Relaxed surfaces of Ti4VAl2N2C (R3m)

Miller indices refer to the conventional cell with roughly a = 3.0 Å, c = 47.5 Å. A slab's termination, or an adsorbate's site, needn't be the most stable one. Unless it was free, the lattice is the bulk crystal's, which may come from another functional.

A (01-12) slab (8 Al, 4 C, 8 N, 16 Ti and 4 V atoms), relaxed in r2SCAN with the first 18 atoms held:
40
Lattice="2.9684 0 0 0 16.0471 0 0 0 26.506" pbc="T T F"
Ti 0 6.487 10.998
N 1.484 0.822 11.251
Al 0 11.053 11.488
N 1.484 7.557 11.974
Ti 0 15.503 11.966
Al 0 4.073 12.462
C 1.484 14.127 12.68
Ti 0 8.633 12.952
Ti 1.484 1.766 13.076
V 0 12.995 13.42
Ti 1.484 6.213 13.554
N 0 0.548 13.807
Al 1.484 10.779 14.044
N 0 7.283 14.53
Ti 1.484 15.228 14.522
Al 1.484 3.799 15.018
C 0 13.852 15.236
Ti 1.484 8.359 15.508
Al 0 4.592 7.548
Ti 1.484 2.258 8.098
N 0 1.008 8.61
Ti 1.484 6.761 8.566
N 0 7.909 9.332
Ti 1.484 15.832 9.476
Al 1.484 4.348 9.964
C 0 14.361 10.069
Ti 1.484 8.853 10.387
Ti 0 2.062 10.517
V 1.484 13.346 10.871
Ti 0 1.414 15.657
V 1.484 12.715 15.955
Ti 0 5.987 16.128
N 1.484 0.311 16.42
Al 0 10.49 16.49
Ti 0 14.938 17.028
N 1.484 6.938 17.169
Ti 0 8.101 17.925
C 1.484 13.671 17.88
V 0 12.453 18.245
Al 1.484 10.264 18.922

A (01-15) slab (10 Al, 5 C, 10 N, 20 Ti and 5 V atoms), relaxed in r2SCAN with the first 21 atoms held:
50
Lattice="2.9684 0 0 1.4842 16.5206 0 0 0 28.303" pbc="T T F"
C 2.968 13.722 11.603
V 1.484 12.489 12.16
Al 2.968 3.157 12.315
N 1.484 6.674 12.373
Al 2.968 10.203 12.433
Ti 1.484 0.782 12.565
N 1.484 15.986 13.099
Ti 2.968 7.586 13.505
Ti 2.968 14.525 13.594
Ti 1.484 5.101 13.725
C 1.484 13.055 14.086
V 2.968 11.822 14.642
Al 1.484 2.49 14.798
N 2.968 6.007 14.855
Al 1.484 9.537 14.916
Ti 2.968 0.115 15.048
N 2.968 15.319 15.581
Ti 1.484 6.919 15.988
Ti 1.484 13.858 16.076
Ti 2.968 4.435 16.208
C 2.968 12.388 16.569
Al 2.968 4.367 7.522
Ti 1.484 1.99 7.719
N 2.968 0.681 8.034
Ti 2.968 15.861 8.703
Ti 1.484 6.337 8.858
C 1.484 14.333 9.069
V 2.968 13.214 9.707
N 2.968 7.326 9.797
Al 1.484 3.772 9.895
Al 1.484 10.92 10.016
Ti 2.968 1.432 10.079
N 1.484 0.084 10.604
Ti 1.484 8.182 10.939
Ti 1.484 15.195 11.149
Ti 2.968 5.73 11.248
V 1.484 11.156 17.109
Al 2.968 1.815 17.268
N 1.484 5.337 17.331
Al 2.968 8.861 17.324
Ti 2.968 15.898 17.546
N 1.484 14.684 18.121
Ti 2.968 6.271 18.486
Ti 2.968 13.192 18.504
Ti 1.484 3.8 18.699
C 1.484 11.811 19.154
V 2.968 10.555 19.347
Al 1.484 8.334 19.758
N 2.968 4.571 19.885
Ti 1.484 5.596 20.724

A (10-11) slab (8 Al, 4 C, 8 N, 16 Ti and 4 V atoms), relaxed in r2SCAN with the first 18 atoms held:
40
Lattice="2.9684 0 0 -1.4842 15.9783 0 0 0 27.0488" pbc="T T F"
Ti 1.484 9.36 11.263
Al 1.484 4.78 11.509
Ti 1.484 0.143 11.758
Al 0 11.652 11.998
Ti 0 7.067 12.244
Ti 0 2.601 12.484
C 1.484 14.877 12.683
N 1.484 8.279 13.037
N 1.484 1.515 13.4
V 0 13.878 13.595
Ti 0 9.498 13.83
Al 0 4.918 14.076
Ti 0 0.281 14.325
Al 1.484 11.79 14.565
Ti 1.484 7.204 14.811
Ti 1.484 2.739 15.051
C 0 15.015 15.25
N 0 8.417 15.604
Ti 0 2.228 7.566
N 1.484 1.09 8.183
Al 0 4.746 9.022
Ti 0 0.025 9.261
Ti 1.484 6.992 9.795
Ti 1.484 2.474 9.878
C 0 14.671 10.076
N 0 8.245 10.385
N 0 1.34 10.828
V 1.484 13.799 11.032
N 0 1.675 15.961
V 1.484 14.011 16.141
Ti 1.484 9.641 16.382
Al 1.484 5.138 16.577
Ti 1.484 0.424 16.817
Al 0 11.905 17.021
Ti 0 7.408 17.388
C 1.484 15.278 17.875
N 1.484 8.516 18.265
V 0 14.138 18.44
Ti 0 9.785 18.819
Al 1.484 12.083 19.454

A (0001) slab (2 Al, 1 C, 2 N, 4 Ti and 1 V atoms), relaxed in r2SCAN with the first 4 atoms held:
10
Lattice="2.9684 0 0 -1.4842 2.5707 0 0 0 28.4055" pbc="T T F"
Ti 0 0 11.825
N 1.484 0.857 13.108
Ti 0 1.714 14.241
Al 0 0 16.469
Al 0 0 7.356
V 1.484 0.857 9.482
C 0 1.714 10.534
Ti 0 1.714 18.72
N 1.484 0.857 19.886
Ti 0 0 21.02

A (01-18) slab (10 Al, 5 C, 10 N, 20 Ti and 5 V atoms), relaxed in r2SCAN with the first 18 atoms held:
50
Lattice="2.9684 0 0 0 17.3656 0 0 0 26.647" pbc="T T F"
C 1.484 7.726 11.207
Al 1.484 4.125 11.525
V 0 6.427 11.581
Ti 0 16.257 12.074
Ti 1.484 1.382 12.211
Ti 1.484 11.133 12.67
Al 0 13.519 12.763
N 0 9.754 13.01
Ti 1.484 8.237 13.291
N 1.484 16.992 13.322
C 0 6.712 13.569
Al 0 3.111 13.887
V 1.484 5.412 13.943
Ti 1.484 15.242 14.436
Ti 0 0.367 14.573
Ti 0 10.118 15.032
Al 1.484 12.504 15.125
N 1.484 8.739 15.372
Ti 0 0.775 7.531
Ti 1.484 13.016 8.045
Al 0 15.367 8.114
N 0 11.675 8.173
N 1.484 1.662 8.501
Ti 1.484 10.252 8.64
C 0 8.691 8.784
Al 0 5.176 9.237
V 1.484 7.492 9.257
Ti 1.484 17.218 9.691
Ti 0 2.343 9.76
Ti 0 12.129 10.303
Al 1.484 14.505 10.434
N 1.484 10.721 10.624
N 0 0.647 10.955
Ti 0 9.251 10.968
Ti 0 7.22 15.618
N 0 15.974 15.688
C 1.484 5.738 15.938
Al 1.484 2.121 16.161
V 0 4.425 16.283
Ti 0 14.278 16.888
Ti 1.484 16.777 16.946
Ti 1.484 9.034 17.388
Al 0 11.453 17.404
N 0 7.761 17.791
Ti 1.484 6.24 17.959
N 1.484 14.969 18.141
V 1.484 3.517 18.41
C 0 4.783 18.403
Al 0 1.273 18.496
Ti 0 15.852 19.109
